Relaxed crystal structures

Rb2KAsF6 (Fm-3m), relaxed in r2SCAN:
{"group": "Fm-3m", "cell": {"a": 9.084}, "sites": [["Rb", "8c", 0.25, 0.25, 0.25], ["K", "4a", 0, 0, 0], ["As", "4b", 0.5, 0.5, 0.5], ["F", "24e", 0.2745, 0, 0]]}

Rb2NaAsF6 (Fm-3m), relaxed in r2SCAN:
{"group": "Fm-3m", "cell": {"a": 8.628}, "sites": [["Rb", "8c", 0.25, 0.25, 0.25], ["Na", "4a", 0, 0, 0], ["As", "4b", 0.5, 0.5, 0.5], ["F", "24e", 0.2617, 0, 0]]}
